Relaxed structures: Nb(110) on MgO(110) (rock salt structure)

The metal film is strained to fit the substrate, and the learned potential PET-MAD placed it. DFT then relaxed the substrate's upper half and the film's two nearest planes, with the rest of the film rigid.

The substrate's slab alone (42 Mg and 42 O atoms), relaxed in r2SCAN+rVV10:
84
Lattice="2.9665 8.3904 0 -8.8994 4.1952 0 0 0 27.6771" pbc="T T F"
O -2.969 2.1 5.5
O -0.003 2.1 5.5
O -5.936 6.295 5.5
O -2.969 6.295 5.5
O -0.003 6.295 5.5
O -5.936 10.49 5.5
O -2.969 10.49 5.5
Mg -5.935 4.195 5.569
Mg -2.969 4.195 5.569
Mg -0.002 4.195 5.569
Mg -5.935 8.39 5.569
Mg -2.969 8.39 5.569
Mg -0.002 8.39 5.569
Mg 2.964 8.39 5.569
Mg -4.451 2.097 6.87
Mg -1.484 2.097 6.87
O -7.418 4.196 6.916
O -4.452 4.196 6.916
O -1.485 4.196 6.916
O 1.481 4.196 6.916
Mg -7.417 6.293 6.87
Mg -4.451 6.293 6.87
Mg -1.484 6.293 6.87
Mg 1.482 6.293 6.87
O -4.452 8.391 6.916
O -1.485 8.391 6.916
O 1.481 8.391 6.916
Mg -4.451 10.488 6.87
Mg 0 0 8.44
O -2.966 2.098 8.44
O 0 2.098 8.44
Mg -5.933 4.195 8.44
Mg -2.966 4.195 8.44
Mg 0 4.195 8.44
O -5.933 6.293 8.44
O -2.966 6.293 8.44
O 0 6.293 8.44
Mg -5.933 8.39 8.44
Mg -2.967 8.39 8.44
Mg 0 8.39 8.44
O -5.933 10.488 8.44
O -2.966 10.488 8.44
Mg -4.451 2.098 9.87
Mg -1.484 2.098 9.87
O -7.417 4.195 9.888
O -4.451 4.195 9.888
O -1.484 4.195 9.888
O 1.482 4.195 9.888
Mg -7.417 6.293 9.87
Mg -4.451 6.293 9.87
Mg -1.484 6.293 9.87
Mg 1.482 6.293 9.87
O -4.451 8.39 9.888
O -1.484 8.39 9.888
O 1.482 8.39 9.888
Mg -4.451 10.488 9.87
O -2.968 2.097 11.402
O -0.002 2.098 11.402
O -5.935 6.293 11.402
O -2.968 6.293 11.402
O -0.002 6.293 11.402
O -5.935 10.488 11.402
O -2.968 10.488 11.402
Mg -0.002 0 11.456
Mg -5.935 4.195 11.456
Mg -2.968 4.195 11.456
Mg -0.002 4.195 11.456
Mg -5.935 8.39 11.456
Mg -2.968 8.39 11.456
Mg -0.002 8.39 11.456
Mg -4.452 2.098 12.739
Mg -1.485 2.098 12.739
Mg -7.418 6.293 12.739
Mg -4.452 6.293 12.739
Mg -1.485 6.293 12.739
Mg 1.481 6.293 12.739
Mg -4.452 10.488 12.739
O -7.418 4.195 12.82
O -4.452 4.195 12.82
O -1.485 4.195 12.82
O 1.481 4.195 12.82
O -4.452 8.39 12.82
O -1.485 8.39 12.82
O 1.481 8.39 12.82

The strained film alone (44 Nb atoms), relaxed in r2SCAN+rVV10:
44
Lattice="2.9665 8.3904 0 -8.8994 4.1952 0 0 0 27.6771" pbc="T T F"
Nb -2.003 1.429 15.337
Nb 0.424 2.954 15.337
Nb -4.16 3.335 15.337
Nb -1.733 4.861 15.337
Nb -6.318 5.242 15.337
Nb 0.694 6.386 15.337
Nb -3.891 6.768 15.337
Nb -1.464 8.293 15.337
Nb -6.048 8.675 15.337
Nb -3.621 10.2 15.337
Nb -5.779 12.107 15.337
Nb 0.288 1.236 17.514
Nb -1.869 3.143 17.514
Nb -6.454 3.524 17.514
Nb 0.558 4.668 17.514
Nb -4.027 5.05 17.514
Nb -1.599 6.575 17.514
Nb -6.184 6.957 17.514
Nb 0.828 8.101 17.514
Nb -3.757 8.482 17.514
Nb -1.33 10.008 17.514
Nb -5.914 10.389 17.514
Nb -2.002 1.425 19.82
Nb 0.425 2.951 19.82
Nb -4.16 3.332 19.82
Nb -1.732 4.858 19.82
Nb -6.317 5.239 19.82
Nb 0.695 6.383 19.82
Nb -3.89 6.765 19.82
Nb -1.463 8.29 19.82
Nb -6.047 8.671 19.82
Nb -3.62 10.197 19.82
Nb -5.778 12.104 19.82
Nb 0.29 1.235 22.15
Nb -1.867 3.141 22.15
Nb -6.452 3.523 22.15
Nb 0.56 4.667 22.15
Nb -4.025 5.048 22.15
Nb -1.598 6.574 22.15
Nb -6.182 6.955 22.15
Nb 0.83 8.099 22.15
Nb -3.755 8.481 22.15
Nb -1.328 10.006 22.15
Nb -5.913 10.388 22.15
